Relaxed point defects in MgNaGeSe3 (C2/m)

Each is one defect in a periodic cell, named by the atoms that it adds and removes. Nearby atoms may have rearranged, and its site needn't be the most stable one. Unless it was free, the lattice is the bulk crystal's, which may come from another functional.

Na in place of one Ge atom (Ge7Mg8Na9Se24, charge -3), relaxed in r2SCAN+rVV10:
48
Lattice="-5.5403 5.7911 7.5003 -5.5403 -5.7911 7.5003 7.7187 5.7911 7.4828" pbc="T T T"
Na -1.159 1.884 3.512
Se -3.377 -2.036 5.693
Se -0.004 0.004 5.693
Se -3.379 2.038 5.694
Se -0.067 3.757 5.741
Ge -2.335 0.001 6.218
Mg 1.054 1.975 7.443
Mg 4.485 3.942 7.436
Mg -2.368 3.905 7.489
Ge -2.263 -0.001 8.582
Ge 1.153 5.791 8.646
Se -1.095 -1.993 9.123
Se -1.098 1.992 9.125
Se 5.357 5.794 9.085
Se -4.416 -3.799 9.158
Se -4.556 -0.002 9.162
Se 2.216 3.734 9.16
Se -4.421 3.798 9.153
Se -1.124 5.791 9.295
Na -6.699 3.919 11.008
Na -3.506 5.784 11.006
Na -3.443 -1.98 11.098
Na -3.451 1.979 11.092
Na 0.064 3.655 11.309
Na 0.061 7.93 11.307
Na 3.147 1.776 11.433
Se -2.249 0.002 13.085
Se -5.608 2.038 13.243
Se -2.34 3.831 13.18
Se 1.145 5.794 13.184
Se -2.34 7.753 13.185
Se -8.784 -0.001 13.373
Se 1.011 1.972 13.366
Se 1.008 9.617 13.359
Ge -4.511 0.002 13.768
Ge -1.126 5.791 13.772
Ge 2.115 0.001 14.943
Mg -1.057 1.852 14.936
Mg -4.484 3.818 14.943
Mg -7.908 1.885 14.988
Mg 2.142 3.712 14.964
Mg 2.136 7.872 14.958
Ge -1.152 5.791 16.137
Se -3.324 2.055 16.661
Se -0.079 3.783 16.687
Se -3.458 5.789 16.683
Se -0.08 7.8 16.689
Na -2.385 4.011 18.928

Na in place of one Ge atom (Ge7Mg8Na9Se24, charge +2, atomic moments summing to 0.6 μB), loosely relaxed in r2SCAN+rVV10:
48
Lattice="-5.5403 5.7911 7.5003 -5.5403 -5.7911 7.5003 7.7187 5.7911 7.4828" pbc="T T T"
Se -0.198 -0.03 1.537
Na -1.192 2.184 3.745
Se -3.452 -2.015 5.734
Se -0.061 0.002 5.698
Se -3.45 2.023 5.73
Se -0.094 3.794 5.802
Ge -2.359 0.004 6.258
Mg 4.177 3.671 7.308
Mg 0.982 1.954 7.507
Mg -2.285 3.813 7.484
Ge -2.289 0.001 8.621
Ge 1.098 5.792 8.698
Se -4.455 -3.585 9.178
Se -1.168 -2.002 9.19
Se -4.58 0.007 9.247
Se -1.179 2.011 9.191
Se -4.469 3.587 9.17
Se 2.257 3.793 9.198
Se -1.21 5.789 9.26
Na -3.481 5.797 11.081
Na -3.388 -1.871 11.244
Na -3.397 1.873 11.248
Na -0.003 3.686 11.225
Na -0.01 7.893 11.218
Na 3.186 1.931 11.266
Na -6.743 3.596 11.256
Se -2.416 3.863 13.124
Se 1.066 5.789 13.109
Se -2.413 7.726 13.129
Se -2.211 0.004 13.265
Se -5.638 2.001 13.312
Se -8.972 0.001 13.417
Se 0.954 9.609 13.443
Se 0.954 1.971 13.456
Ge -4.52 0.002 13.848
Ge -1.194 5.793 13.755
Ge 2.043 -0.002 14.083
Mg -1.37 2.127 14.806
Mg 2.108 3.932 14.938
Mg 2.102 7.646 14.923
Mg -7.833 1.986 14.993
Mg -4.558 3.843 15.009
Ge -1.25 5.79 16.113
Se -0.1 3.79 16.602
Se -0.098 7.789 16.601
Se -3.285 2.001 16.7
Se -3.521 5.794 16.727
Na -2.353 3.864 18.763

Na in place of one Ge atom (Ge7Mg8Na9Se24, charge -2, atomic moments summing to 0.6 μB), relaxed in r2SCAN+rVV10:
48
Lattice="-5.5403 5.7911 7.5003 -5.5403 -5.7911 7.5003 7.7187 5.7911 7.4828" pbc="T T T"
Na -1.186 1.896 3.54
Se -3.385 -2.021 5.708
Se 0.006 0.003 5.706
Se -3.387 2.024 5.708
Se -0.092 3.769 5.74
Ge -2.322 0.002 6.243
Mg 1.053 1.985 7.449
Mg 4.457 3.917 7.413
Mg -2.337 3.882 7.495
Ge -2.25 0 8.608
Ge 1.148 5.791 8.643
Se 5.473 5.793 8.992
Se -4.468 -3.864 9.089
Se -1.107 -2.005 9.15
Se -4.469 3.864 9.087
Se -4.548 0 9.184
Se -1.107 2.005 9.151
Se 2.239 3.752 9.159
Se -1.128 5.79 9.291
Na -6.725 3.899 11.038
Na -3.5 5.788 11.024
Na -3.48 -2.013 11.077
Na -3.481 2.013 11.076
Na 0.093 3.615 11.33
Na 0.09 7.963 11.325
Na 3.177 1.801 11.396
Se -2.251 0.002 13.073
Se -5.632 2.024 13.241
Se -2.328 3.819 13.168
Se 1.137 5.793 13.165
Se -2.328 7.768 13.169
Se 1.062 1.921 13.422
Se 1.061 9.664 13.415
Se -8.903 -0.001 13.466
Ge -4.51 0.001 13.765
Ge -1.134 5.793 13.759
Ge 2.12 0 14.944
Mg -1.085 1.877 14.914
Mg -4.488 3.809 14.949
Mg -7.877 1.908 14.995
Mg 2.143 3.753 14.964
Mg 2.139 7.832 14.96
Ge -1.165 5.791 16.124
Se -3.303 2.04 16.659
Se -0.073 3.792 16.675
Se -3.468 5.792 16.68
Se -0.074 7.791 16.676
Na -2.357 3.989 18.891

Na in place of one Se atom (Ge8Mg8Na9Se23, charge +1), relaxed in r2SCAN+rVV10:
48
Lattice="-5.5403 5.7911 7.5003 -5.5403 -5.7911 7.5003 7.7187 5.7911 7.4828" pbc="T T T"
Ge 0.156 0.35 1.556
Na -1.351 1.99 3.763
Se 0 -0.014 5.739
Se -0.058 3.769 5.735
Se -3.417 -2.044 5.783
Se -3.426 2.009 5.793
Ge -2.314 -0.01 6.292
Mg 1.074 1.971 7.472
Mg -2.265 3.839 7.495
Mg 4.444 3.922 7.477
Mg -5.568 2.038 7.552
Ge -2.253 -0.035 8.643
Ge 1.121 5.82 8.627
Se -1.232 -2.127 9.128
Se -4.554 -0.067 9.222
Se -1.098 1.964 9.172
Se -4.415 3.847 9.219
Se 2.216 3.804 9.165
Se -1.21 5.829 9.172
Se 5.437 5.793 9.225
Na -3.327 1.962 11.132
Na -3.43 -1.989 11.153
Na 3.222 1.944 11.228
Na 0.053 3.723 11.214
Na -6.727 3.79 11.17
Na -3.337 5.686 11.259
Na 0.059 8.053 11.264
Se -2.161 -0.028 13.143
Se 1.124 5.94 13.077
Se -5.467 2.04 13.162
Se -2.239 3.797 13.204
Se -2.301 7.793 13.2
Se -8.796 0.005 13.263
Se 1.065 2.026 13.33
Se 1.107 9.721 13.408
Ge -4.441 -0.023 13.758
Ge -1.123 5.815 13.773
Mg -7.565 1.921 14.702
Mg 2.048 4.102 14.734
Mg -1.098 1.873 14.97
Mg -4.436 3.83 14.977
Ge -1.106 5.78 16.132
Se 0.049 3.762 16.618
Se -3.304 2.038 16.662
Se -3.41 5.776 16.706
Se -0.038 7.803 16.675
Na -2.304 3.879 18.775
Ge -3.295 5.904 21.641

Na in place of one Se atom (Ge8Mg8Na9Se23, charge +3), relaxed in r2SCAN+rVV10:
48
Lattice="-5.5403 5.7911 7.5003 -5.5403 -5.7911 7.5003 7.7187 5.7911 7.4828" pbc="T T T"
Na -1.356 2.072 3.806
Se -0.008 0.032 5.705
Se -0.039 3.813 5.717
Se -3.412 -2.031 5.82
Se -3.444 2.028 5.813
Ge -2.305 0.012 6.298
Mg -2.176 3.83 7.445
Mg 1.033 1.963 7.469
Mg 4.247 3.836 7.49
Mg -5.518 1.859 7.57
Ge -5.893 5.277 8.435
Ge -2.231 -0.01 8.648
Ge 1.099 5.842 8.656
Se -1.155 -2.057 9.161
Se -1.125 2.004 9.191
Se 2.138 3.783 9.175
Se -1.245 5.858 9.152
Se -4.525 -0.106 9.264
Se -4.353 3.775 9.279
Se 5.33 5.774 9.351
Na 3.295 2.086 11.147
Na -3.298 -1.907 11.227
Na -3.244 1.844 11.235
Na 0.011 3.808 11.174
Na -6.764 3.692 11.295
Na -3.32 5.657 11.28
Na 0.049 8.04 11.295
Se 1.135 5.965 13.087
Se -2.128 -0.025 13.236
Se -8.705 0.065 13.194
Se -5.402 2.082 13.191
Se -2.235 3.815 13.217
Se -2.318 7.777 13.201
Se 1.016 2.132 13.304
Se 1.124 9.773 13.54
Ge -4.433 0.005 13.796
Ge 2.332 0.304 13.785
Ge -1.111 5.822 13.79
Mg -7.473 2.016 14.747
Mg 2.075 4.16 14.764
Mg -1.179 1.932 14.986
Mg -4.407 3.878 15.022
Ge -1.109 5.795 16.146
Se 0.063 3.774 16.608
Se -0.01 7.826 16.634
Se -3.292 2.032 16.719
Se -3.397 5.806 16.755
Na -2.228 3.862 18.74

Na in place of one Se atom (Ge8Mg8Na9Se23, charge -1), relaxed in r2SCAN+rVV10:
48
Lattice="-5.5403 5.7911 7.5003 -5.5403 -5.7911 7.5003 7.7187 5.7911 7.4828" pbc="T T T"
Ge 0.016 -0.004 1.12
Na -1.148 1.96 3.752
Se 0.057 3.804 5.609
Se -3.359 -1.855 5.754
Se 0.098 0 5.794
Se -3.356 1.859 5.754
Ge -2.133 0.002 6.724
Mg -2.224 3.736 7.101
Mg 4.416 3.89 7.413
Mg -5.45 -1.874 7.513
Mg -5.447 1.872 7.516
Mg 1.075 2.081 7.506
Se -1.062 2.566 9.009
Ge 0.79 5.786 8.954
Se 2.363 3.861 9.063
Se -4.304 -3.857 9.177
Se -4.501 -0.006 9.16
Ge -1.902 0.005 9.197
Se -4.304 3.851 9.177
Se 5.483 5.788 9.22
Na -3.284 -1.885 11.136
Na -3.293 1.88 11.141
Na 3.306 2.1 11.12
Na 0.219 3.734 11.177
Na -3.26 5.785 11.174
Na 0.219 7.845 11.171
Na -6.691 3.825 11.255
Se -8.746 0.003 13.125
Se -5.487 1.986 13.123
Se -2.209 3.8 13.143
Se -2.209 7.78 13.138
Se 1.176 5.79 13.155
Se -2.22 0 13.263
Se 1.117 2.026 13.261
Se 1.118 9.554 13.26
Ge -1.089 5.791 13.772
Ge -4.511 -0.002 14.022
Mg -7.775 2.061 14.61
Mg -1.125 1.899 14.917
Mg -4.463 3.711 15.013
Ge -1.122 5.788 16.133
Se -6.608 3.239 16.515
Se -3.178 1.924 16.566
Se 0.015 3.763 16.622
Se 0.014 7.813 16.619
Se -3.41 5.788 16.742
Na -2.233 3.684 18.622
Ge -3.322 5.789 21.251

Na in place of one Se atom (Ge8Mg8Na9Se23, charge -3), loosely relaxed in r2SCAN+rVV10:
48
Lattice="-5.5403 5.7911 7.5003 -5.5403 -5.7911 7.5003 7.7187 5.7911 7.4828" pbc="T T T"
Ge 0.041 -0.002 0.632
Na -1.162 1.921 3.713
Se 0.135 3.706 5.618
Se -3.366 -1.879 5.809
Se 0.03 0.005 5.814
Se -3.37 1.892 5.81
Ge -2.19 0.008 6.741
Mg -2.237 3.749 7.236
Mg 1.092 2.069 7.541
Mg 4.385 3.923 7.465
Mg -5.516 -1.923 7.555
Mg -5.517 1.92 7.56
Ge 0.724 5.784 8.946
Se -4.381 -3.878 9.129
Se -1.032 2.538 9.083
Se -4.378 3.878 9.127
Se 2.331 3.874 9.111
Se 5.568 5.788 9.118
Se -4.568 -0.006 9.186
Ge -1.963 0.008 9.215
Na -3.287 -1.919 11.128
Na -3.291 1.923 11.129
Na -3.405 5.79 11.143
Na 3.254 2.077 11.233
Na -6.686 3.87 11.219
Na 0.196 3.775 11.264
Na 0.188 7.803 11.257
Se -5.4 2.089 13.132
Se -2.291 3.855 13.171
Se 1.189 5.79 13.221
Se -2.297 7.729 13.164
Se -2.261 0.002 13.287
Se -8.317 0.011 13.399
Se 0.932 2.178 13.418
Se 0.92 9.391 13.423
Ge -1.089 5.795 13.801
Ge -4.576 -0.002 13.988
Mg -7.783 2.057 14.746
Mg -1.153 1.866 14.964
Mg -4.443 3.723 15.051
Ge -1.165 5.792 16.171
Se -3.209 1.908 16.613
Se -6.577 3.271 16.591
Se -0.081 3.776 16.733
Se -3.477 5.791 16.687
Se -0.081 7.804 16.742
Na -2.293 3.705 18.719
Ge -3.313 5.781 20.623

Na in place of one Se atom (Ge8Mg8Na9Se23, charge +2, atomic moments summing to 0.5 μB), relaxed in r2SCAN+rVV10:
48
Lattice="-5.5403 5.7911 7.5003 -5.5403 -5.7911 7.5003 7.7187 5.7911 7.4828" pbc="T T T"
Ge -0.026 0.078 1.39
Na -1.363 2.043 3.794
Se -0.005 0.011 5.712
Se -0.041 3.787 5.732
Se -3.419 -2.038 5.801
Se -3.434 2.026 5.81
Ge -2.31 0.002 6.288
Mg 1.07 1.97 7.469
Mg -2.219 3.832 7.485
Mg 4.388 3.877 7.451
Ge -2.238 -0.018 8.637
Ge 1.121 5.827 8.643
Se -1.205 -2.095 9.136
Se -4.538 -0.049 9.232
Se -1.097 1.982 9.175
Se 2.214 3.803 9.167
Se -1.217 5.832 9.17
Se -4.405 3.813 9.273
Se 5.371 5.776 9.319
Na -3.366 -1.919 11.189
Na -3.282 1.919 11.181
Na 3.241 1.991 11.204
Na -6.752 3.731 11.242
Na 0.041 3.743 11.201
Na 0.047 8.024 11.245
Na -3.321 5.666 11.275
Se 1.126 5.94 13.067
Se -2.139 -0.017 13.187
Se -5.445 2.046 13.175
Se -2.239 3.802 13.213
Se -2.307 7.785 13.191
Se -8.783 0.019 13.264
Se 1.048 2.056 13.34
Se 1.099 9.706 13.39
Ge -4.43 -0.012 13.78
Ge -1.119 5.816 13.772
Mg -7.528 1.957 14.725
Mg 2.065 4.137 14.75
Mg -1.139 1.905 14.985
Mg -4.43 3.85 14.984
Mg 2.146 7.769 15.006
Ge -1.104 5.792 16.129
Se 0.062 3.773 16.608
Se -3.304 2.044 16.676
Se -3.4 5.79 16.717
Se -0.022 7.817 16.654
Na -2.282 3.855 18.746
Ge -3.306 5.919 21.462

Mg in place of one Ge atom (Ge7Mg9Na8Se24, charge +2), loosely relaxed in r2SCAN+rVV10:
48
Lattice="-5.5403 5.7911 7.5003 -5.5403 -5.7911 7.5003 7.7187 5.7911 7.4828" pbc="T T T"
Se -0.948 -0.506 1.46
Na -1.091 2.092 3.591
Se -0.027 0.014 5.648
Se -3.446 2.049 5.71
Se -3.443 -2.034 5.812
Se -0.093 3.79 5.762
Ge -2.35 0.023 6.22
Mg 4.286 3.685 7.236
Mg -2.277 3.876 7.391
Mg 0.982 2.003 7.509
Mg -5.488 -2.027 7.694
Ge -2.264 0.053 8.585
Ge 1.143 5.769 8.717
Se -1.022 -1.851 9.201
Se -4.57 0.069 9.177
Se -1.288 2.132 9.173
Se 2.332 3.774 9.17
Se -1.181 5.762 9.3
Se -4.271 -3.688 9.396
Se -4.501 4.016 9.393
Mg -3.581 6.023 11.003
Na -0.004 7.837 11.145
Na -3.322 -1.79 11.165
Na -3.559 1.87 11.223
Na 0.021 3.635 11.226
Na 3.142 1.907 11.315
Na -6.861 3.484 11.331
Se -2.463 3.93 12.995
Se -2.413 7.681 13.015
Se 1.102 5.71 13.055
Se -2.218 0.019 13.244
Se 0.991 9.533 13.242
Se -5.677 1.972 13.363
Se 0.956 1.985 13.514
Se -9.079 0.034 13.551
Ge -1.146 5.784 13.691
Ge -4.525 -0.019 13.864
Ge 1.903 -0.069 14.141
Mg -1.413 2.162 14.724
Mg 2.105 7.579 14.817
Mg -4.53 3.867 14.959
Mg -7.839 2.039 15.196
Ge -1.21 5.792 16.054
Se -0.052 7.792 16.513
Se -0.13 3.76 16.578
Se -3.263 2.005 16.664
Se -3.486 5.815 16.669
Na -2.318 3.885 18.725

Mg in place of one Ge atom (Ge7Mg9Na8Se24, charge +4), loosely relaxed in r2SCAN+rVV10:
48
Lattice="-5.5403 5.7911 7.5003 -5.5403 -5.7911 7.5003 7.7187 5.7911 7.4828" pbc="T T T"
Se -0.26 0.008 1.431
Na -1.281 2.238 3.775
Se -0.049 0 5.667
Se -3.483 -2.032 5.756
Se -3.483 2.035 5.754
Se -0.079 3.787 5.791
Ge -2.374 0.001 6.226
Mg 4.111 3.677 7.272
Mg -2.244 3.823 7.403
Mg 0.939 1.965 7.53
Ge -2.316 -0.002 8.593
Ge 1.097 5.79 8.747
Se -1.296 -2.049 9.204
Se -4.617 0.003 9.208
Se -1.29 2.042 9.203
Se 2.249 3.775 9.189
Se -4.343 -3.945 9.331
Se -4.361 3.949 9.334
Se -1.239 5.788 9.27
Na 3.206 1.948 11.222
Na 0.031 3.63 11.206
Mg -3.335 5.791 11.23
Na 0.027 7.959 11.211
Na -3.445 -1.79 11.263
Na -3.441 1.793 11.26
Na -6.825 3.547 11.275
Se -2.424 3.916 13.007
Se 1.092 5.795 13.045
Se -2.426 7.668 13.012
Se -2.23 0.001 13.282
Se -5.614 2.007 13.296
Se -8.972 -0.002 13.36
Se 0.948 2.004 13.474
Se 0.947 9.581 13.478
Ge -1.141 5.792 13.727
Ge -4.537 0 13.891
Mg -1.432 2.119 14.769
Mg -7.784 1.964 14.896
Mg 2.096 4.005 14.903
Mg 2.096 7.582 14.905
Mg -4.599 3.826 15.037
Ge -1.251 5.788 16.084
Se -0.102 3.77 16.536
Se -0.1 7.806 16.536
Se -3.293 2.017 16.693
Se -3.531 5.793 16.696
Na -2.338 3.848 18.725
Ge -3.514 5.793 21.409

Mg in place of one Ge atom (Ge7Mg9Na8Se24, charge -2), relaxed in r2SCAN+rVV10:
48
Lattice="-5.5403 5.7911 7.5003 -5.5403 -5.7911 7.5003 7.7187 5.7911 7.4828" pbc="T T T"
Mg 0.078 0.002 1.648
Na -1.165 2.104 3.713
Se 0.03 0.003 5.61
Se -3.366 -2.023 5.725
Se -3.367 2.026 5.724
Se -0.062 3.789 5.781
Ge -2.263 0.002 6.232
Mg 1.091 1.948 7.432
Mg -5.529 -2.016 7.492
Mg -5.532 2.022 7.488
Mg -2.302 3.872 7.515
Mg 4.493 3.923 7.527
Ge -2.223 0.001 8.593
Ge 1.105 5.794 8.686
Se -1.028 -1.969 9.123
Se -1.028 1.97 9.125
Se -4.324 -3.62 9.222
Se -4.499 0.003 9.2
Se -4.327 3.624 9.216
Se 2.197 3.751 9.176
Se -1.177 5.791 9.306
Se 5.294 5.793 9.314
Na -3.326 -1.963 11.209
Na -3.325 1.975 11.205
Na -6.702 3.688 11.213
Na -0.016 3.733 11.241
Na -0.028 7.853 11.241
Na 3.217 1.937 11.272
Se -8.785 0.004 13.207
Se -2.197 0.005 13.188
Se 1.141 5.794 13.19
Se -5.601 2.007 13.284
Se 1.03 1.997 13.267
Se -2.271 3.769 13.276
Se -2.274 7.818 13.277
Se 1.028 9.592 13.262
Ge -4.476 0.003 13.825
Ge -1.144 5.794 13.779
Mg -4.446 3.847 14.933
Mg -7.843 1.921 15.017
Mg -1.048 1.872 15.03
Ge -1.123 5.791 16.135
Se -3.344 2.045 16.684
Se -0.013 3.794 16.69
Se -3.414 5.792 16.712
Se -0.016 7.79 16.688
Na -2.321 3.863 18.776
Ge -3.353 5.794 21.618

Mg in place of one Ge atom (Ge7Mg9Na8Se24, charge -4), relaxed in r2SCAN+rVV10:
48
Lattice="-5.5403 5.7911 7.5003 -5.5403 -5.7911 7.5003 7.7187 5.7911 7.4828" pbc="T T T"
Mg 0.053 0.005 1.653
Na -1.16 2.19 3.667
Se 0.007 0.006 5.627
Se -3.274 -2.098 5.726
Se -3.274 2.106 5.723
Se -0.112 3.835 5.825
Se 3.119 2.216 5.91
Ge -2.288 0.005 6.229
Mg -5.553 -1.978 7.516
Mg 1.08 1.952 7.471
Mg -2.284 3.884 7.543
Mg 4.464 3.883 7.538
Ge -2.23 0.002 8.617
Ge 1.095 5.793 8.724
Se -4.331 -3.619 9.236
Se -1.028 -1.973 9.16
Se -1.028 1.975 9.162
Se -4.334 3.627 9.23
Se 2.145 3.761 9.283
Se -1.212 5.793 9.262
Se 5.276 5.792 9.32
Se -4.439 0 9.383
Na 3.248 1.862 11.212
Na -6.702 3.61 11.166
Na -3.292 -1.98 11.267
Na -3.309 1.987 11.262
Na -0.012 3.775 11.317
Na -0.01 7.803 11.322
Ge -1.158 5.788 13.12
Se -8.821 0.005 13.229
Se -2.156 0 13.236
Se -5.657 1.963 13.328
Se 1.04 2.003 13.261
Se 1.037 9.589 13.258
Se -2.427 3.571 13.411
Se 1.541 5.797 13.428
Ge -4.44 0.004 13.855
Mg -7.825 1.914 15.045
Mg -1.076 1.91 15.039
Mg -4.46 3.842 14.974
Mg 2.164 7.779 14.996
Ge -1.121 5.789 15.612
Se -0.059 3.853 16.599
Se -3.36 5.792 16.586
Se -0.058 7.729 16.597
Se -3.395 2.033 16.789
Na -2.289 3.936 18.715
Ge -3.391 5.795 21.62

Mg in place of one Ge atom (Ge7Mg9Na8Se24, charge +3, atomic moments summing to 0.6 μB), loosely relaxed in r2SCAN+rVV10:
48
Lattice="-5.5403 5.7911 7.5003 -5.5403 -5.7911 7.5003 7.7187 5.7911 7.4828" pbc="T T T"
Se -0.593 -0.295 1.467
Na -1.174 2.201 3.709
Se -0.042 0.003 5.658
Se -3.463 2.038 5.73
Se -3.467 -2.035 5.796
Se -0.078 3.79 5.785
Ge -2.362 0.011 6.227
Mg 4.188 3.686 7.235
Mg -2.259 3.855 7.379
Mg 0.962 1.98 7.517
Mg -5.561 -1.914 7.571
Ge -2.292 0.032 8.593
Ge 1.131 5.787 8.726
Se -1.16 -1.948 9.203
Se -4.592 0.027 9.203
Se -1.302 2.101 9.189
Se 2.29 3.777 9.173
Se -4.385 3.938 9.343
Se -1.203 5.776 9.276
Se -4.351 -3.803 9.379
Mg -3.427 5.914 11.081
Na -3.393 -1.804 11.207
Na -3.491 1.823 11.25
Na 0.033 3.627 11.219
Na 0.022 7.879 11.164
Na 3.182 1.929 11.273
Na -6.842 3.525 11.3
Se -2.459 3.94 12.991
Se -2.418 7.676 13.003
Se 1.102 5.733 13.068
Se -2.225 0.019 13.252
Se -5.659 1.989 13.331
Se 0.963 9.538 13.342
Se -9.022 0.018 13.453
Se 0.953 1.98 13.51
Ge -1.144 5.789 13.705
Ge -4.53 0 13.873
Ge 1.972 -0.054 14.043
Mg -1.426 2.151 14.739
Mg 2.107 7.582 14.874
Mg -4.578 3.855 14.993
Mg -7.84 1.991 15.06
Ge -1.232 5.807 16.065
Se -0.08 7.819 16.524
Se -0.125 3.783 16.568
Se -3.274 2.022 16.671
Se -3.51 5.814 16.678
Na -2.336 3.872 18.733

Mg in place of one Ge atom (Ge7Mg9Na8Se24, charge +1, atomic moments summing to 0.6 μB), relaxed in r2SCAN+rVV10:
48
Lattice="-5.5403 5.7911 7.5003 -5.5403 -5.7911 7.5003 7.7187 5.7911 7.4828" pbc="T T T"
Na -1.138 2.02 3.569
Se 0.005 0.01 5.641
Se -3.419 2.043 5.746
Se -3.412 -2.032 5.788
Se -0.139 3.8 5.764
Ge -2.322 0.012 6.231
Mg 1.037 1.998 7.445
Mg 4.402 3.84 7.374
Mg -2.325 3.876 7.504
Mg -5.51 -2.014 7.626
Ge -2.224 0.02 8.597
Ge 1.149 5.769 8.686
Se 6.046 5.599 8.791
Se -1.033 -1.927 9.182
Se -4.529 0.033 9.183
Se -1.186 2.067 9.166
Se 2.298 3.759 9.163
Se -4.358 -3.771 9.342
Se -4.484 3.901 9.333
Se -1.177 5.778 9.31
Mg -3.649 5.913 10.906
Na -3.395 -1.872 11.143
Na -3.493 1.903 11.181
Na -6.74 3.647 11.215
Na 0.028 3.686 11.22
Na 0.021 7.853 11.193
Na 3.21 1.891 11.309
Se -2.409 3.885 13.047
Se -2.392 7.697 13.038
Se 1.124 5.76 13.102
Se -2.237 0 13.191
Se -5.688 1.98 13.33
Se 1.036 9.545 13.282
Se 1.004 2.016 13.384
Se -9.125 0.032 13.63
Ge -1.142 5.79 13.695
Ge -4.536 -0.013 13.827
Ge 1.828 -0.024 14.27
Mg -1.25 2.011 14.806
Mg 2.154 7.693 14.945
Mg -4.488 3.824 14.953
Mg -7.872 2.002 15.166
Ge -1.187 5.784 16.055
Se -0.095 3.765 16.598
Se -0.045 7.773 16.584
Se -3.241 1.988 16.664
Se -3.464 5.803 16.665
Na -2.304 3.903 18.772

Mg in place of one Ge atom (Ge7Mg9Na8Se24, charge -1, atomic moments summing to 0.6 μB), relaxed in r2SCAN+rVV10:
48
Lattice="-5.5403 5.7911 7.5003 -5.5403 -5.7911 7.5003 7.7187 5.7911 7.4828" pbc="T T T"
Mg 0.151 0.002 1.719
Na -1.181 2.118 3.712
Se 0.033 0.003 5.593
Se -3.37 -2.017 5.736
Se -3.371 2.018 5.736
Se -0.076 3.797 5.777
Ge -2.252 0.001 6.235
Mg 1.093 1.95 7.427
Mg -5.512 -1.958 7.512
Mg -5.515 1.962 7.51
Mg -2.257 3.826 7.544
Mg 4.429 3.902 7.543
Ge -2.203 0.002 8.599
Ge 1.09 5.794 8.682
Se -1.008 -1.96 9.142
Se -1.008 1.962 9.142
Se -4.326 -3.613 9.173
Se -4.476 0.002 9.225
Se -4.327 3.617 9.17
Se 2.188 3.76 9.187
Se 5.379 5.795 9.208
Se -1.192 5.792 9.298
Na -3.331 -1.984 11.203
Na -3.327 1.987 11.201
Na 3.233 1.968 11.248
Na -6.717 3.678 11.213
Na -0.043 3.749 11.232
Na -0.046 7.842 11.232
Se -2.197 0.003 13.193
Se 1.134 5.795 13.172
Se -8.852 0.003 13.287
Se -5.616 1.997 13.278
Se 1.035 1.998 13.323
Se -2.269 3.765 13.27
Se -2.27 7.823 13.269
Se 1.035 9.588 13.319
Ge -4.479 0.002 13.822
Ge -1.152 5.795 13.776
Mg -4.448 3.846 14.928
Mg -1.113 1.896 15.045
Mg -7.798 1.967 15.045
Ge -1.13 5.793 16.131
Se -3.353 2.038 16.691
Se -0.006 3.802 16.673
Se -3.413 5.793 16.719
Se -0.008 7.787 16.672
Na -2.301 3.83 18.75
Ge -3.408 5.792 21.503

Mg in place of one Se atom (Ge8Mg9Na8Se23, charge +2), relaxed in r2SCAN+rVV10:
48
Lattice="-5.5403 5.7911 7.5003 -5.5403 -5.7911 7.5003 7.7187 5.7911 7.4828" pbc="T T T"
Ge 0.192 0.424 1.641
Na -1.367 2.117 3.785
Se -3.432 -2.059 5.748
Se 0.012 -0.008 5.685
Se -0.043 3.781 5.742
Se -3.437 2.034 5.797
Ge -2.328 -0.016 6.215
Mg 1.072 1.978 7.444
Mg -2.23 3.834 7.495
Mg -5.551 1.979 7.55
Mg 4.495 4.053 7.599
Ge -2.235 -0.04 8.571
Ge 1.109 5.831 8.684
Se -1.225 -2.119 9.105
Se -1.102 1.954 9.145
Se -4.543 -0.056 9.165
Se 2.236 3.801 9.156
Se -1.253 5.816 9.219
Se 5.48 5.863 9.345
Se -4.364 3.926 9.385
Na -3.45 -1.962 11.108
Na -3.298 1.824 11.136
Na 3.216 1.902 11.221
Na -6.773 3.732 11.18
Na 0.101 3.66 11.194
Mg -3.362 5.517 11.297
Na 0.063 8.144 11.296
Se -2.431 7.607 12.928
Se 1.145 5.944 13.009
Se -2.267 3.823 13.062
Se -2.158 -0.063 13.213
Se -5.451 2.034 13.16
Se -8.794 0.001 13.305
Se 1.054 2.007 13.363
Se 1.131 9.732 13.519
Ge -1.098 5.808 13.677
Ge -4.449 -0.019 13.81
Mg -7.564 1.939 14.7
Mg 2.043 4.113 14.7
Mg -1.095 1.823 15.009
Mg -4.466 3.82 14.973
Ge -1.138 5.799 16.045
Se 0.015 3.797 16.558
Se -3.426 5.792 16.638
Se -0.048 7.801 16.618
Se -3.298 2.055 16.669
Na -2.308 3.914 18.776
Ge -3.27 5.932 21.718

Mg in place of one Se atom (Ge8Mg9Na8Se23, charge +4), loosely relaxed in r2SCAN+rVV10:
48
Lattice="-5.5403 5.7911 7.5003 -5.5403 -5.7911 7.5003 7.7187 5.7911 7.4828" pbc="T T T"
Ge -0.342 -0.399 1.025
Na -1.356 2.147 3.799
Se 0.01 0.054 5.679
Se -0.029 3.82 5.723
Se -3.413 -2.053 5.783
Se -3.436 2.065 5.825
Ge -2.33 0.004 6.236
Mg 1.029 1.978 7.456
Mg -2.137 3.833 7.481
Mg 4.278 3.954 7.572
Ge -2.222 -0.014 8.59
Ge 1.086 5.848 8.693
Se -1.167 -2.055 9.145
Se -4.529 -0.077 9.198
Se -1.12 1.983 9.174
Se 2.155 3.779 9.158
Se -1.262 5.844 9.225
Se 5.315 5.808 9.423
Se -4.284 4.018 9.513
Na 3.283 2.05 11.125
Na 0.041 3.758 11.135
Na -3.323 -1.866 11.179
Na -3.267 1.764 11.186
Na -6.788 3.633 11.283
Na 0.074 8.117 11.309
Mg -3.372 5.522 11.527
Se 1.161 5.939 12.996
Se -2.413 7.624 12.968
Se -2.229 3.804 13.113
Se -8.699 0.054 13.233
Se -5.396 2.08 13.198
Se -2.133 -0.048 13.255
Se 0.996 2.1 13.294
Ge -1.07 5.812 13.708
Se 1.149 9.774 13.682
Ge -4.438 0.008 13.827
Ge 2.347 0.319 13.836
Mg 2.076 4.137 14.718
Mg -7.477 2.008 14.762
Mg -1.177 1.869 15.007
Mg -4.436 3.856 15.037
Mg 2.176 7.563 14.968
Ge -1.113 5.799 16.072
Se 0.049 3.783 16.545
Se -0.003 7.825 16.561
Se -3.287 2.046 16.714
Se -3.391 5.816 16.683
Na -2.218 3.892 18.723
